Relaxed structures: P21 HfZrO4(001) [ferroelectric hafnia (100)] on R-3c AlF3(01-12)

1 cell of HfZrO4(001) on 1 of AlF3(01-12), with [100] along [2-1-10]; the film is strained by −1.2% and −4.9% in the plane and +2.7% along its normal. The learned potential PET-MAD placed the film on the substrate, for up to three pairs of terminations. DFT then relaxed up to 6 Å on each side of the interface, with the rest of the substrate held and the rest of the film rigid, and the same atoms of each slab alone.

The strained slab of P21 HfZrO4(001) [ferroelectric hafnia (100)] alone (8 Hf, 32 O and 8 Zr atoms), relaxed in r2SCAN+rVV10:
48
Lattice="4.7951 0 0 0 4.9969 0 0 0 34.56" pbc="T T F"
O 3.971 0.075 6.723
O 1.534 2.803 6.931
Hf 0.305 1.392 7.652
Hf 2.81 3.958 7.916
O 1.774 0.547 8.575
O 4.089 2.615 8.864
O 4.087 0.122 9.369
O 1.851 3.166 9.781
Zr 2.812 1.392 10.343
Zr 0.251 3.905 10.708
O 1.165 0.744 11.245
O 3.718 2.63 11.755
O 3.704 0.134 12.009
O 1.163 3.262 12.554
Hf 0.233 1.397 13.041
Hf 2.848 3.896 13.424
O 1.921 0.768 13.909
O 4.175 2.623 14.491
O 4.178 0.123 14.643
O 1.942 3.281 15.241
Zr 2.843 1.379 15.737
Zr 0.243 3.878 16.118
O 1.143 0.781 16.614
O 3.702 2.62 17.212
O 3.706 0.121 17.364
O 1.165 3.262 17.945
Hf 0.234 1.397 18.431
Hf 2.849 3.896 18.814
O 1.922 0.768 19.3
O 4.176 2.623 19.881
O 4.179 0.123 20.034
O 1.943 3.281 20.632
Zr 2.844 1.379 21.128
Zr 0.244 3.878 21.508
O 1.145 0.781 22.005
O 3.708 2.627 22.559
O 3.721 0.124 22.824
O 1.191 3.203 23.307
Hf 0.238 1.414 23.841
Hf 2.814 3.898 24.21
O 1.807 0.629 24.779
O 4.093 2.628 25.173
O 4.072 0.132 25.643
O 1.797 3.067 25.969
Zr 2.793 1.452 26.639
Zr 0.289 3.894 26.879
O 1.526 0.297 27.653
O 3.976 2.573 27.841

The interface (12 Al, 36 F, 8 Hf, 32 O and 8 Zr atoms), relaxed in r2SCAN+rVV10:
96
Lattice="4.7951 0 0 0 4.9969 0 0 0 56" pbc="T T F"
F 4.311 1.122 6.952
F 1.519 2.048 8.333
F 1.106 4.502 8.278
Al 0.034 0.986 8.534
Al 2.393 3.463 8.883
F 3.85 2.482 9.044
F 3.426 4.879 8.995
F 0.468 0.884 10.387
F 1.852 3.39 10.527
F 3.352 1.811 11.828
F 3.835 4.304 11.825
Al 0.007 0.793 12.147
Al 2.402 3.288 12.226
F 0.957 2.273 12.544
F 1.441 4.771 12.544
F 4.311 0.692 13.924
F 2.882 3.191 13.924
F 1.441 1.61 15.303
F 0.957 4.108 15.303
Al 0 0.593 15.652
Al 2.398 3.092 15.652
F 3.839 2.075 16.001
F 3.354 4.573 16.001
F 0.484 0.494 17.381
F 1.913 2.993 17.381
F 3.354 1.412 18.76
F 3.839 3.911 18.76
Al 0 0.395 19.109
Al 2.398 2.894 19.109
F 0.957 1.877 19.458
F 1.441 4.376 19.458
F 4.311 0.297 20.838
F 2.882 2.795 20.838
F 1.445 1.202 22.191
F 0.949 3.706 22.232
Al 0.001 0.198 22.58
Al 2.393 2.687 22.557
F 3.84 1.683 22.913
F 3.348 4.174 22.927
F 0.517 0.142 24.315
F 1.871 2.529 24.279
F 3.381 0.989 25.55
F 3.901 3.458 25.493
Al 2.48 2.465 25.957
Al 4.761 4.915 26.05
F 1.52 3.957 26.252
F 1.067 1.407 26.545
F 3.34 2.427 27.609
O 4.132 4.952 27.769
O 1.154 3.151 28.572
Zr 0.269 1.41 28.916
Zr 2.842 3.9 29.203
O 1.966 0.728 29.653
O 4.125 2.587 30.318
O 4.169 0.109 30.528
O 1.937 3.255 31.116
Hf 2.845 1.372 31.575
Hf 0.236 3.859 31.937
O 1.152 0.75 32.41
O 3.708 2.581 33.012
O 3.7 0.093 33.179
O 1.144 3.256 33.764
Zr 0.244 1.354 34.26
Zr 2.844 3.853 34.64
O 1.943 0.756 35.137
O 4.18 2.595 35.735
O 4.176 0.096 35.887
O 1.922 3.237 36.467
Hf 2.852 1.372 36.954
Hf 0.237 3.871 37.337
O 1.165 0.743 37.822
O 3.705 2.598 38.404
O 3.703 0.098 38.556
O 1.143 3.256 39.154
Zr 0.243 1.354 39.651
Zr 2.843 3.853 40.031
O 1.942 0.756 40.528
O 4.179 2.595 41.125
O 4.175 0.096 41.278
O 1.921 3.237 41.858
Hf 2.851 1.372 42.344
Hf 0.236 3.871 42.728
O 1.164 0.743 43.213
O 3.712 2.607 43.759
O 3.722 0.108 44.014
O 1.171 3.211 44.523
Zr 0.253 1.381 45.064
Zr 2.818 3.865 45.423
O 1.845 0.629 45.999
O 4.09 2.594 46.402
O 4.088 0.097 46.9
O 1.784 3.023 47.198
Hf 2.807 1.433 47.855
Hf 0.305 3.871 48.114
O 1.535 0.274 48.852
O 3.974 2.551 49.048

The strained slab of P21 HfZrO4(001) [ferroelectric hafnia (100)] alone (8 Hf, 32 O and 8 Zr atoms), relaxed in r2SCAN+rVV10:
48
Lattice="4.7951 0 0 0 4.9969 0 0 0 34.56" pbc="T T F"
O 3.972 0.053 6.725
O 1.514 2.792 6.921
Zr 0.297 1.367 7.675
Zr 2.8 3.928 7.921
O 1.8 0.544 8.595
O 4.071 2.594 8.909
O 4.099 0.101 9.39
O 1.811 3.11 9.79
Hf 2.816 1.374 10.347
Hf 0.245 3.889 10.725
O 1.192 0.689 11.254
O 3.72 2.599 11.737
O 3.708 0.108 12.006
O 1.146 3.26 12.558
Zr 0.246 1.358 13.054
Zr 2.846 3.857 13.434
O 1.945 0.76 13.931
O 4.182 2.599 14.529
O 4.178 0.1 14.681
O 1.924 3.241 15.261
Hf 2.854 1.376 15.748
Hf 0.239 3.874 16.131
O 1.167 0.747 16.617
O 3.707 2.602 17.198
O 3.705 0.101 17.351
O 1.145 3.26 17.949
Zr 0.245 1.358 18.445
Zr 2.845 3.857 18.825
O 1.944 0.76 19.322
O 4.181 2.599 19.92
O 4.177 0.1 20.072
O 1.923 3.241 20.652
Hf 2.853 1.376 21.139
Hf 0.238 3.874 21.522
O 1.165 0.747 22.007
O 3.714 2.611 22.553
O 3.724 0.111 22.808
O 1.173 3.214 23.317
Zr 0.255 1.385 23.858
Zr 2.82 3.869 24.217
O 1.846 0.632 24.794
O 4.092 2.597 25.196
O 4.09 0.1 25.694
O 1.786 3.027 25.992
Hf 2.809 1.437 26.649
Hf 0.307 3.875 26.908
O 1.537 0.278 27.646
O 3.976 2.555 27.842
